Relaxed structures from a DFT study of an In dangling bond (backed by two As and one O) near the interface of HfO2 on In-terminated InAs(001)

They can include metastable forms and reference structures, such as a clean host or a free molecule. Learned potentials proposed many of the starting structures, and made any amorphous part.

A reaction's end (As40H3Hf42In48O96, net moment 1 μB), relaxed in r2SCAN:
229
Lattice="12.2171 0 0 0 12.2171 0 -0.5656 0.4822 28.2393" pbc="T T T"
O 0.887 0.738 0.045
In 12.049 2.753 0.249
In 5.907 3.248 0.21
In 8.619 6.88 0.426
In 9.301 11.899 0.44
In 2.873 0.104 0.723
In 2.769 6.522 0.763
As 10.671 7.966 1.611
As 1.213 4.63 1.712
As 7.37 4.89 1.713
As 10.371 1.614 1.847
As 7.361 10.786 1.778
As 4.567 1.671 1.93
As 4.536 8.034 1.865
As 1.309 10.685 2.021
In 11.904 6.223 3.204
In 9.021 9.284 3.248
In 2.893 3.236 3.251
In 8.852 3.285 3.269
In 5.974 0.099 3.434
In 11.998 0.123 3.357
In 5.893 6.331 3.363
In 2.891 9.269 3.505
As 1.347 1.703 4.802
As 10.436 4.727 4.82
As 4.338 4.784 4.845
As 1.263 7.674 4.837
As 7.446 1.716 4.894
As 7.48 7.818 4.851
As 10.438 10.839 4.87
As 4.415 10.843 4.97
In 12.017 3.207 6.326
In 11.995 9.277 6.337
In 2.824 0.178 6.379
In 8.95 0.154 6.414
In 5.864 3.241 6.363
In 2.792 6.237 6.418
In 8.936 6.251 6.376
In 5.951 9.298 6.434
As 4.32 1.729 7.901
As 10.516 1.677 7.888
As 1.246 4.744 7.948
As 7.378 4.766 7.911
As 4.354 7.779 7.907
As 10.462 7.775 7.898
As 1.329 10.796 7.869
As 7.46 10.823 7.975
In 8.98 3.245 9.351
In 12 12.293 9.385
In 5.838 12.371 9.371
In 2.791 3.229 9.451
In 5.852 6.286 9.466
In 11.962 6.308 9.485
In 8.966 9.239 9.505
In 2.848 9.3 9.456
As 7.436 1.687 10.787
As 1.238 1.659 10.906
As 4.271 4.808 10.989
As 10.385 4.802 10.978
As 1.27 7.845 11.042
As 10.614 10.69 10.978
As 4.383 10.835 10.959
As 7.367 7.767 11.059
In 8.911 12.238 12.193
In 5.944 3.251 12.277
In 11.903 3.191 12.39
In 2.769 12.344 12.392
In 8.849 6.233 12.634
In 2.705 6.272 12.597
In 5.909 9.371 12.604
In -0.098 9.336 12.791
As 4.448 1.672 13.669
As 10.2 1.676 13.721
As 1.212 4.577 14.047
As 7.706 10.789 13.972
As 7.298 4.589 14.096
As 4.08 8.05 14.05
As 10.472 7.65 14.212
As 1.443 11.047 14.245
In 5.957 12.36 15.113
In 3.156 3.252 15.249
In 11.788 0.459 15.327
H 6.366 7.764 15.302
In 8.515 2.679 15.504
In 11.472 5.537 15.512
In 5.817 6.1 15.626
In 9.395 9.443 15.854
O 3.999 5.024 16.039
In 3.189 9.772 15.974
O 10.022 4.137 16.142
O 11.004 10.852 16.084
O 5.017 10.879 16.209
H 7.03 8.774 16.294
O 6.693 1.692 16.436
O 2.701 1.778 16.581
O -0.168 2.041 16.777
O 7.464 9.468 16.833
O 9.42 1.683 17.218
O 1.541 9.262 17.326
O 10.703 8.45 17.512
O 11.755 5.408 17.68
O 8.39 6.579 17.689
Hf 10.677 3.242 17.841
O 5.631 6.319 17.769
O 4.164 9.05 17.799
Hf -0.266 10.183 17.763
Hf 1.444 1.751 18.003
Hf 3.87 5.302 18.081
Hf 5.797 10.33 18.097
O 0.755 11.971 18.25
Hf 5.852 1.841 18.274
O 4.672 3.367 18.26
O 2.259 3.93 18.541
Hf 10.205 6.748 18.494
O 4.978 12.288 18.453
O 2.288 6.551 18.678
O 10.108 10.901 18.654
O 7.553 11.41 18.656
Hf 9.096 0.504 18.856
Hf 7.073 6.815 19.101
Hf 2.616 8.684 19.075
O 0.091 3.123 19.197
O 9.722 4.624 19.159
O 7.559 2.053 19.287
O 6.854 8.863 19.305
Hf 0.758 5.197 19.432
O 2.582 1.28 19.639
O 10.03 2.152 19.67
O 0.427 9.654 19.681
O 2.881 10.611 19.714
Hf 8.635 9.976 19.817
O 11.763 6.91 19.936
O 9.053 7.778 19.905
O 4.345 5.097 20.06
O 7.22 5.071 20.134
Hf 3.438 3.223 20.243
O 4.344 7.897 20.167
O 5.319 10.472 20.196
O 5.03 1.919 20.4
Hf 8.468 3.514 20.357
Hf 1.236 11.537 20.401
Hf 4.259 12.131 20.399
O 11.733 12.548 20.567
O 9.016 11.874 20.817
O 2.122 4.952 20.986
Hf 11.549 2.396 21.11
O 1.852 7.885 21.098
Hf -0.048 8.438 21.266
O 10.238 9.552 21.282
O -0.294 4.561 21.392
Hf 3.478 6.525 21.422
Hf 5.654 8.93 21.437
O 6.901 7.294 21.536
O 1.266 2.547 21.782
O 7.706 9.777 21.757
O 2.672 12.194 21.804
O 5.84 12.366 21.858
O 9.739 3.238 22.016
O 6.985 3.283 22.054
O 8.892 5.843 22.068
Hf 8.894 7.944 22.051
Hf 10.604 11.527 22.119
O 0.429 10.483 22.172
O 3.737 2.941 22.275
Hf 6.914 5.303 22.378
O 5.006 5.607 22.523
Hf 5.511 1.963 22.578
O 11.223 1.187 22.723
O 10.879 7.442 22.654
O 4.257 8.075 22.749
Hf 10.579 5.104 22.83
Hf 1.43 4.49 22.886
Hf 7.171 11.427 23.143
Hf 2.332 1.467 23.206
O 5.594 10.14 23.192
O 2.742 5.901 23.323
O 9.065 12.269 23.465
O 0.105 5.655 23.847
Hf 9.86 1.963 23.995
O 8.634 8.051 24.007
O 4.093 1.063 24.076
O 6.702 1.075 24.073
O 11.129 3.525 24.142
O 10.872 10.63 24.06
O 1.044 0.434 24.348
O 1.893 3.17 24.309
O 6.861 5.359 24.384
Hf 4.546 6.156 24.436
Hf 0.758 10.6 24.379
Hf 4.299 9.271 24.52
O 9.851 5.746 24.701
O 0.412 8.594 24.696
O 2.775 10.593 24.699
Hf 10.623 7.839 24.822
O 8.406 3.044 24.886
O 7.77 10.534 24.95
O 5.787 7.836 25.052
O 3.22 7.67 25.249
O 4.153 4.545 25.42
O 10.66 0.967 25.541
Hf 9.618 11.22 25.644
Hf 11.612 4.823 25.73
Hf 7.495 8.594 25.73
Hf 7.013 1.837 25.933
Hf 8.28 4.882 25.907
O 5.074 10.452 26.034
Hf 3.93 12.256 25.98
Hf 1.386 7.382 26.098
O 9.738 9.151 26.052
O 1.403 5.351 26.183
Hf 0.362 1.009 26.297
Hf 2.555 3.67 26.288
O 11.558 6.833 26.267
O 0.262 11.118 26.328
O 2.446 1.449 26.498
O 8.223 0.5 26.632
O 0.296 3.135 26.576
O 8.115 6.767 26.628
O 5.288 1.276 26.676
O 6.928 3.643 26.975
O 10.055 4.343 26.979
H 2.923 6.727 27.413
O 1.04 8.461 27.74
O 6.935 8.907 27.668
O 10.1 11.198 27.661
O 3.513 11.488 27.838
O 3.386 4.07 27.988
In -0.398 10.016 28.158
In 5.183 10.109 28.2

A reaction's end (As40H3Hf42In48O96, net moment 1 μB), relaxed in r2SCAN:
229
Lattice="12.2171 0 0 0 12.2171 0 -0.5656 0.4822 28.2393" pbc="T T T"
O 0.873 0.738 0.044
In 12.037 2.758 0.248
In 5.897 3.26 0.218
In 8.618 6.88 0.419
In 9.288 11.905 0.453
In 2.862 0.11 0.725
In 2.762 6.522 0.763
As 10.669 7.961 1.607
As 1.208 4.63 1.71
As 7.372 4.897 1.712
As 7.352 10.786 1.782
As 10.367 1.619 1.852
As 4.563 1.673 1.926
As 4.531 8.032 1.865
As 1.307 10.689 2.025
In 2.892 3.24 3.247
In 11.906 6.225 3.206
In 9.024 9.285 3.241
In 8.853 3.294 3.274
In 5.971 0.106 3.435
In 12.002 0.132 3.362
In 5.898 6.338 3.367
In 2.895 9.277 3.507
As 1.353 1.71 4.803
As 10.441 4.732 4.823
As 4.341 4.783 4.836
As 1.269 7.677 4.832
As 7.492 7.824 4.849
As 7.446 1.723 4.889
As 10.44 10.841 4.86
As 4.417 10.852 4.972
In 12.029 3.216 6.329
In 12 9.283 6.328
In 2.831 0.19 6.388
In 8.959 0.163 6.401
In 5.865 3.245 6.363
In 2.805 6.242 6.409
In 8.946 6.259 6.381
In 5.972 9.317 6.427
As 4.333 1.735 7.912
As 10.525 1.678 7.876
As 1.264 4.752 7.944
As 7.386 4.767 7.903
As 4.387 7.778 7.88
As 10.479 7.783 7.897
As 1.329 10.802 7.86
As 7.475 10.846 7.975
In 8.98 3.233 9.34
In 5.865 0.177 9.391
In 2.873 9.298 9.409
In 12 12.297 9.382
In 2.813 3.25 9.46
In 5.874 6.294 9.462
In 11.984 6.316 9.485
In 8.984 9.258 9.493
As 7.445 1.716 10.83
As 1.248 1.667 10.888
As 10.387 4.799 10.946
As 4.403 10.816 10.927
As 4.291 4.839 10.996
As 1.339 7.834 11.006
As 7.395 7.782 11.047
As 10.617 10.703 10.991
In 8.913 12.239 12.226
In 5.995 3.35 12.316
In 2.823 12.363 12.337
In 11.896 3.195 12.363
In 2.762 6.328 12.631
In 8.913 6.275 12.611
In 5.908 9.361 12.587
In 0.003 9.356 12.726
As 4.466 1.719 13.623
As 10.2 1.696 13.735
As 1.231 4.569 14.002
As 7.655 10.798 14.007
As 10.642 7.614 14.121
As 7.317 4.729 14.159
As 4.23 7.964 14.163
As 1.512 11.082 14.196
In 5.913 12.408 15.102
In 3.087 3.184 15.227
In 11.88 0.502 15.279
In 8.504 2.737 15.498
In 11.535 5.523 15.509
In 5.559 6.158 15.517
H 6.841 9.279 15.7
In 9.631 9.443 15.771
In 3.186 9.757 15.942
O 10.054 4.155 16.131
O 3.899 4.929 16.075
O 11.212 10.879 16.061
O 4.996 10.923 16.217
O 6.669 1.725 16.431
O 2.725 1.732 16.611
O 6.649 8.849 16.553
O -0.136 2.04 16.785
H 7.418 8.286 16.794
O 9.416 1.707 17.184
O 1.558 9.269 17.328
O 8.369 6.731 17.648
O 10.846 8.412 17.562
O 11.768 5.392 17.693
O 5.614 6.318 17.694
Hf 10.693 3.24 17.827
O 4.101 9.064 17.819
Hf -0.227 10.191 17.783
Hf 1.463 1.74 18.033
Hf 3.854 5.295 18.084
Hf 5.698 10.31 18.116
Hf 5.832 1.828 18.266
O 4.675 3.367 18.311
O 0.803 11.975 18.312
Hf 10.213 6.752 18.495
O 7.573 11.332 18.471
O 4.956 12.282 18.486
O 2.261 3.92 18.561
O 10.135 10.901 18.629
O 2.282 6.548 18.701
Hf 9.079 0.488 18.783
O 9.686 4.619 19.113
Hf 7.032 6.807 19.079
Hf 2.575 8.685 19.095
O 0.087 3.115 19.207
O 6.909 8.873 19.152
O 7.547 2.008 19.269
Hf 0.755 5.184 19.447
O 10.024 2.131 19.639
O 2.605 1.297 19.677
O 0.478 9.637 19.702
Hf 8.64 9.972 19.774
O 2.901 10.6 19.772
O 9.05 7.77 19.906
O 11.748 6.899 19.951
O 4.356 5.12 20.062
O 7.222 5.06 20.103
Hf 3.463 3.226 20.249
O 4.347 7.906 20.176
O 5.35 10.459 20.207
Hf 8.457 3.488 20.324
O 5.045 1.909 20.428
Hf 1.244 11.533 20.433
Hf 4.263 12.126 20.436
O 11.728 12.535 20.579
O 8.989 11.862 20.741
O 2.131 4.929 20.993
Hf 11.534 2.386 21.104
O 1.837 7.86 21.126
Hf -0.057 8.43 21.279
O 10.233 9.554 21.26
O -0.301 4.562 21.385
Hf 3.468 6.52 21.423
O 6.88 7.295 21.48
Hf 5.632 8.921 21.472
O 7.689 9.772 21.732
O 1.235 2.537 21.813
O 2.672 12.193 21.832
O 5.818 12.351 21.891
O 9.724 3.244 21.983
O 6.977 3.28 22.041
Hf 8.88 7.955 22.037
O 8.874 5.856 22.065
Hf 10.573 11.527 22.093
O 0.411 10.476 22.183
O 3.731 2.938 22.287
Hf 6.906 5.296 22.357
O 5.003 5.616 22.523
Hf 5.503 1.963 22.592
O 11.194 1.183 22.717
O 10.859 7.449 22.656
Hf 10.562 5.105 22.817
O 4.235 8.073 22.762
Hf 1.417 4.483 22.887
Hf 2.322 1.47 23.225
O 5.585 10.119 23.217
Hf 7.153 11.42 23.168
O 2.736 5.889 23.325
O 9.034 12.276 23.407
O 0.088 5.651 23.838
Hf 9.835 1.956 23.986
O 8.608 8.06 23.997
O 4.085 1.066 24.093
O 6.693 1.068 24.089
O 11.1 3.523 24.127
O 10.841 10.642 24.05
O 1.881 3.174 24.32
O 1.025 0.434 24.354
O 6.854 5.354 24.365
Hf 4.536 6.149 24.438
Hf 0.727 10.6 24.377
Hf 4.27 9.265 24.541
O 9.834 5.746 24.689
O 0.386 8.593 24.697
O 2.747 10.586 24.712
Hf 10.597 7.833 24.82
O 8.385 3.04 24.882
O 7.765 10.543 24.966
O 5.766 7.828 25.061
O 3.199 7.66 25.253
O 4.144 4.539 25.424
O 10.636 0.964 25.532
Hf 11.593 4.819 25.72
Hf 7.476 8.595 25.73
Hf 9.617 11.216 25.667
Hf 7.002 1.836 25.947
Hf 8.263 4.881 25.898
O 5.058 10.447 26.042
Hf 3.917 12.256 25.992
Hf 1.362 7.38 26.1
O 9.722 9.146 26.054
O 1.383 5.348 26.183
Hf 0.342 1.011 26.297
Hf 2.542 3.674 26.295
O 11.537 6.827 26.263
O 0.213 11.118 26.324
O 2.429 1.448 26.502
O 8.219 0.502 26.642
O 0.272 3.132 26.57
O 8.103 6.768 26.617
O 5.28 1.268 26.69
O 6.914 3.648 26.974
O 10.036 4.343 26.969
H 2.905 6.726 27.409
O 1.025 8.46 27.74
O 6.926 8.906 27.668
O 10.082 11.191 27.679
O 3.498 11.486 27.845
O 3.376 4.08 27.991
In -0.409 10.013 28.172
In 5.174 10.108 28.21

A reaction's end (As40H3Hf42In48O96, net moment 1 μB), relaxed in r2SCAN:
229
Lattice="12.2171 0 0 0 12.2171 0 -0.5656 0.4822 28.2393" pbc="T T T"
O 0.903 0.737 0.05
In 5.914 3.249 0.213
In 12.06 2.749 0.254
In 8.62 6.868 0.432
In 9.304 11.908 0.439
In 2.873 0.085 0.753
In 2.769 6.523 0.768
As 10.665 7.967 1.603
As 1.207 4.635 1.702
As 7.361 4.895 1.713
As 10.367 1.623 1.84
As 7.356 10.802 1.762
As 4.563 1.675 1.923
As 4.528 8.038 1.867
As 1.292 10.678 2.031
In 2.883 3.241 3.237
In 11.896 6.226 3.193
In 9.008 9.297 3.225
In 8.845 3.293 3.263
In 5.967 0.103 3.426
In 11.986 0.131 3.358
In 5.884 6.336 3.366
In 2.88 9.268 3.51
As 1.331 1.72 4.785
As 10.425 4.742 4.804
As 4.316 4.791 4.828
As 1.245 7.675 4.826
As 7.466 7.846 4.83
As 7.429 1.729 4.874
As 10.41 10.851 4.852
As 4.398 10.858 4.954
In 5.837 3.242 6.341
In 12.008 3.228 6.312
In 8.932 6.288 6.344
In 11.961 9.281 6.308
In 2.807 0.197 6.36
In 8.928 0.174 6.396
In 2.77 6.238 6.408
In 5.929 9.317 6.419
As 7.35 4.806 7.841
As 1.286 10.816 7.818
As 4.29 1.747 7.89
As 10.49 1.706 7.859
As 1.228 4.756 7.948
As 4.322 7.799 7.878
As 10.451 7.788 7.894
As 7.427 10.856 7.957
In 8.955 3.313 9.28
In 11.976 12.316 9.344
In 5.801 0.174 9.362
In 5.816 6.283 9.416
In 2.765 9.298 9.399
In 2.772 3.246 9.458
In 11.953 6.326 9.493
In 8.94 9.275 9.464
As 7.376 1.803 10.716
As 1.196 1.673 10.892
As 10.598 10.71 10.948
As 4.284 10.841 10.896
As 4.245 4.85 10.983
As 10.355 4.812 10.964
As 7.353 7.759 10.993
As 1.247 7.864 11.059
In 8.982 0.209 11.999
In 5.956 3.366 12.294
In 11.863 3.201 12.389
In 5.732 9.25 12.437
In 2.706 12.343 12.379
In 8.81 6.243 12.608
In 2.722 6.344 12.624
In -0.101 9.394 12.802
As 7.319 11.096 13.52
As 4.361 1.766 13.583
As 10.171 1.68 13.761
As 1.151 4.636 14.019
As 7.295 4.666 14.17
As 10.45 7.661 14.184
As 4.217 7.949 14.191
H 8.363 10.318 14.303
As 1.448 11.06 14.294
In 5.757 0.294 15.137
In 3.004 3.228 15.215
In 11.74 0.402 15.355
In 8.488 2.688 15.538
In 11.427 5.542 15.535
In 5.571 6.121 15.498
H 6.995 9.69 15.757
In 3.217 9.752 15.963
O 3.894 4.923 16.078
In 9.491 9.162 16.102
O 10.985 10.763 16.117
O 10.006 4.121 16.184
O 5.087 10.867 16.172
O 6.677 1.69 16.461
O 2.724 1.743 16.588
O 7.435 9.537 16.604
O -0.156 2.006 16.798
O 9.435 1.652 17.226
O 1.573 9.236 17.349
O 10.792 8.379 17.607
O 11.778 5.369 17.708
O 5.63 6.325 17.67
O 8.447 6.625 17.668
O 4.192 9.074 17.809
Hf -0.205 10.184 17.789
Hf 10.702 3.207 17.851
Hf 1.471 1.731 18.016
Hf 3.894 5.265 18.089
Hf 5.84 10.322 18.075
Hf 5.868 1.815 18.316
O 4.698 3.34 18.305
O 0.786 11.948 18.265
O 4.986 12.256 18.457
O 2.282 3.895 18.561
Hf 10.231 6.668 18.589
O 2.324 6.524 18.7
O 10.124 10.863 18.667
O 7.577 11.418 18.671
Hf 9.123 0.487 18.87
Hf 7.071 6.815 19.023
Hf 2.652 8.664 19.083
O 6.972 8.87 19.143
O 0.114 3.096 19.21
O 9.749 4.618 19.181
O 7.584 2.042 19.302
Hf 0.79 5.163 19.441
O 2.602 1.242 19.65
O 10.046 2.15 19.679
O 0.445 9.645 19.707
Hf 8.665 9.972 19.846
O 2.906 10.577 19.756
O 9.077 7.755 19.937
O 11.806 6.88 19.98
O 4.37 5.073 20.074
O 7.249 5.086 20.093
O 4.4 7.867 20.164
O 5.374 10.422 20.187
Hf 3.459 3.196 20.261
O 5.045 1.875 20.417
Hf 8.476 3.511 20.369
Hf 1.266 11.53 20.433
Hf 4.293 12.079 20.412
O 11.754 12.531 20.572
O 9.042 11.867 20.834
O 2.147 4.93 20.998
Hf 11.567 2.382 21.121
O 1.888 7.885 21.101
Hf -0.017 8.43 21.291
O 10.258 9.541 21.305
O -0.274 4.535 21.403
Hf 3.492 6.508 21.421
O 6.909 7.297 21.527
Hf 5.657 8.91 21.481
O 1.293 2.525 21.786
O 7.712 9.76 21.762
O 2.711 12.177 21.822
O 5.862 12.333 21.868
O 9.749 3.227 22.023
O 6.987 3.285 22.033
O 8.902 5.827 22.067
Hf 8.909 7.93 22.061
Hf 10.627 11.516 22.137
O 0.454 10.477 22.19
O 3.767 2.931 22.288
Hf 6.92 5.304 22.366
O 5.017 5.617 22.528
Hf 5.53 1.938 22.582
O 11.238 1.177 22.731
O 10.892 7.429 22.663
Hf 10.591 5.092 22.835
O 4.25 8.079 22.755
Hf 1.445 4.477 22.895
Hf 2.355 1.454 23.223
O 5.608 10.126 23.218
Hf 7.193 11.411 23.161
O 2.754 5.892 23.325
O 9.084 12.255 23.477
O 0.119 5.643 23.848
Hf 9.873 1.954 24.005
O 8.643 8.042 24.016
O 4.12 1.049 24.081
O 6.728 1.067 24.071
O 11.143 3.514 24.145
O 10.888 10.617 24.071
O 1.911 3.159 24.313
O 1.057 0.423 24.352
O 6.876 5.351 24.37
Hf 4.555 6.146 24.445
Hf 0.771 10.591 24.401
Hf 4.306 9.263 24.544
O 9.864 5.738 24.7
O 0.425 8.581 24.695
O 2.787 10.587 24.719
Hf 10.632 7.832 24.83
O 8.415 3.039 24.881
O 7.782 10.525 24.964
O 5.797 7.824 25.055
O 3.231 7.658 25.257
O 4.168 4.532 25.422
O 10.676 0.961 25.548
Hf 11.622 4.815 25.733
Hf 7.503 8.584 25.742
Hf 9.633 11.214 25.656
Hf 7.023 1.835 25.934
Hf 8.291 4.875 25.907
Hf 3.939 12.248 25.997
Hf 1.394 7.373 26.105
O 9.75 9.144 26.061
O 5.084 10.44 26.051
O 1.413 5.343 26.181
Hf 0.378 1.006 26.306
Hf 2.566 3.664 26.296
O 11.567 6.824 26.271
O 0.268 11.113 26.338
O 2.459 1.449 26.487
O 8.239 0.502 26.625
O 0.306 3.129 26.578
O 8.126 6.758 26.628
O 5.304 1.265 26.682
O 6.938 3.641 26.972
O 10.06 4.335 26.974
H 2.923 6.722 27.418
O 1.043 8.459 27.739
O 6.937 8.893 27.673
O 10.103 11.198 27.668
O 3.51 11.485 27.845
O 3.394 4.079 27.989
In -0.402 10.004 28.17
In 5.185 10.099 28.214

A reaction's end (As40H3Hf42In48O96, net moment 1 μB), relaxed in r2SCAN:
229
Lattice="12.2171 0 0 0 12.2171 0 -0.5656 0.4822 28.2393" pbc="T T T"
O 0.891 0.736 0.053
In 5.892 3.263 0.227
In 12.059 2.757 0.265
In 8.621 6.884 0.416
In 9.295 11.91 0.453
In 2.864 0.097 0.757
In 2.773 6.52 0.758
As 10.678 7.959 1.598
As 1.225 4.631 1.711
As 7.38 4.898 1.703
As 10.378 1.619 1.849
As 7.364 10.788 1.777
As 4.574 1.669 1.929
As 4.541 8.027 1.858
As 1.306 10.674 2.034
In 2.91 3.243 3.249
In 11.922 6.23 3.201
In 9.043 9.292 3.235
In 8.867 3.301 3.264
In 5.995 0.109 3.435
In 12.013 0.133 3.364
In 5.917 6.339 3.364
In 2.912 9.27 3.507
As 1.374 1.707 4.793
As 10.463 4.734 4.808
As 4.366 4.784 4.832
As 1.291 7.67 4.828
As 7.517 7.825 4.835
As 7.472 1.725 4.879
As 10.46 10.838 4.861
As 4.441 10.846 4.957
In 12.058 3.224 6.314
In 12.033 9.285 6.324
In 2.863 0.191 6.371
In 8.984 0.168 6.397
In 5.892 3.243 6.355
In 2.83 6.239 6.408
In 8.981 6.27 6.366
In 5.997 9.314 6.414
As 1.378 10.799 7.847
As 4.362 1.73 7.899
As 10.56 1.685 7.86
As 1.298 4.742 7.938
As 7.419 4.776 7.877
As 4.419 7.775 7.873
As 10.517 7.781 7.891
As 7.495 10.846 7.956
In 9.022 3.258 9.308
In 5.887 0.166 9.377
In 5.9 6.276 9.449
In 2.92 9.3 9.407
In -0.161 12.31 9.354
In 2.847 3.24 9.454
In -0.184 6.319 9.476
In 9.018 9.27 9.466
As 7.471 1.737 10.774
As 1.295 1.659 10.898
As 10.44 4.793 10.935
As 10.675 10.708 10.946
As 4.441 10.816 10.949
As 4.331 4.817 10.997
As 1.403 7.823 11.006
As 7.441 7.77 11.014
In 9.028 12.335 12.114
In 6.03 3.322 12.312
In 11.953 3.204 12.368
In 2.848 12.352 12.372
In 2.833 6.325 12.643
In 8.947 6.26 12.582
In 5.949 9.311 12.559
In 0.074 9.373 12.689
As 4.513 1.69 13.657
As 10.251 1.712 13.744
As 7.688 10.911 13.84
As 1.252 4.601 14.021
As 7.364 4.694 14.145
As 10.701 7.617 14.076
As 4.32 7.96 14.207
As 1.544 11.07 14.255
In 3.077 3.151 15.229
In 9.545 9.628 15.236
In 5.973 12.392 15.156
In 11.887 0.482 15.304
In 8.519 2.71 15.504
In 11.527 5.518 15.541
In 5.584 6.055 15.505
H 7.112 8.755 15.846
In 3.233 9.74 15.956
O 11.054 10.862 16.043
O 3.902 4.895 16.082
O 10.031 4.158 16.16
O 5.225 10.787 16.233
O 7.875 8.808 16.441
O 6.674 1.703 16.482
O 2.713 1.701 16.616
O -0.148 2.06 16.782
H 8.062 7.859 16.903
O 9.423 1.686 17.2
O 1.533 9.253 17.324
O 10.825 8.353 17.57
O 11.757 5.376 17.721
O 5.593 6.347 17.69
O 8.337 6.695 17.661
Hf -0.322 10.092 17.736
Hf 10.682 3.235 17.842
O 4.117 9.075 17.822
Hf 1.435 1.704 18.028
Hf 3.84 5.296 18.083
Hf 5.683 10.374 18.203
Hf 5.817 1.826 18.303
O 4.669 3.368 18.32
O 0.751 11.958 18.281
Hf 10.209 6.73 18.53
O 7.538 11.375 18.517
O 4.893 12.288 18.502
O 2.25 3.926 18.564
O 10.097 10.88 18.631
O 2.272 6.55 18.699
Hf 9.075 0.495 18.811
O 9.671 4.622 19.13
Hf 6.976 6.82 19.109
Hf 2.553 8.687 19.077
O 6.885 8.897 19.093
O 0.08 3.102 19.218
O 7.537 2.014 19.296
Hf 0.745 5.172 19.455
O 2.573 1.295 19.682
O 10.005 2.144 19.655
O 0.423 9.63 19.675
Hf 8.623 9.97 19.774
O 2.871 10.598 19.758
O 9.006 7.777 19.898
O 11.727 6.89 19.972
O 4.341 5.124 20.061
O 7.196 5.066 20.099
O 4.354 7.901 20.175
Hf 3.439 3.231 20.25
Hf 8.441 3.5 20.34
O 5.307 10.474 20.265
O 5.018 1.906 20.437
Hf 1.191 11.516 20.386
Hf 4.206 12.139 20.474
O 11.694 12.537 20.574
O 8.975 11.858 20.76
O 2.12 4.932 20.999
Hf 11.519 2.389 21.115
O 1.827 7.88 21.102
Hf -0.071 8.442 21.284
O 10.206 9.547 21.261
O -0.314 4.56 21.388
Hf 3.448 6.528 21.42
O 6.859 7.301 21.463
Hf 5.603 8.923 21.504
O 7.66 9.77 21.73
O 1.22 2.542 21.816
O 2.613 12.183 21.828
O 5.785 12.361 21.908
O 9.708 3.247 21.996
O 6.955 3.291 22.047
Hf 8.864 7.958 22.036
O 8.857 5.856 22.056
Hf 10.556 11.526 22.103
O 0.382 10.463 22.168
O 3.71 2.944 22.289
Hf 6.889 5.301 22.368
O 4.987 5.634 22.52
Hf 5.481 1.972 22.609
O 11.182 1.179 22.722
O 10.843 7.452 22.655
Hf 10.547 5.109 22.819
O 4.204 8.086 22.768
Hf 1.403 4.485 22.893
Hf 2.294 1.467 23.228
O 5.571 10.124 23.239
Hf 7.136 11.428 23.173
O 2.719 5.897 23.323
O 9.021 12.279 23.421
O 0.073 5.656 23.839
Hf 9.831 1.957 24
O 8.588 8.059 23.992
O 4.064 1.065 24.085
O 6.677 1.074 24.095
O 11.094 3.525 24.127
O 10.829 10.641 24.053
O 1.862 3.174 24.321
O 1.001 0.431 24.354
O 6.836 5.354 24.368
Hf 4.515 6.151 24.441
Hf 0.714 10.599 24.381
Hf 4.254 9.268 24.559
O 9.819 5.746 24.686
O 0.371 8.591 24.695
O 2.734 10.593 24.717
Hf 10.581 7.832 24.821
O 8.375 3.041 24.883
O 7.749 10.546 24.965
O 5.751 7.826 25.061
O 3.183 7.66 25.256
O 4.127 4.534 25.413
O 10.631 0.963 25.541
Hf 11.578 4.817 25.724
Hf 7.461 8.597 25.73
Hf 9.602 11.216 25.669
Hf 8.255 4.881 25.907
Hf 6.995 1.838 25.953
O 9.702 9.145 26.049
Hf 3.905 12.259 25.997
Hf 1.346 7.376 26.101
O 5.047 10.445 26.052
O 1.367 5.344 26.184
Hf 0.338 1.005 26.308
Hf 2.531 3.67 26.296
O 11.521 6.827 26.264
O 0.214 11.111 26.326
O 2.42 1.452 26.483
O 8.212 0.501 26.642
O 0.257 3.128 26.574
O 8.095 6.772 26.611
O 5.269 1.272 26.685
O 6.905 3.649 26.975
O 10.02 4.349 26.967
H 2.897 6.72 27.398
O 1.022 8.456 27.739
O 6.923 8.908 27.667
O 10.083 11.192 27.674
O 3.493 11.494 27.848
O 3.373 4.078 27.986
In -0.411 10.01 28.179
In 5.173 10.112 28.218
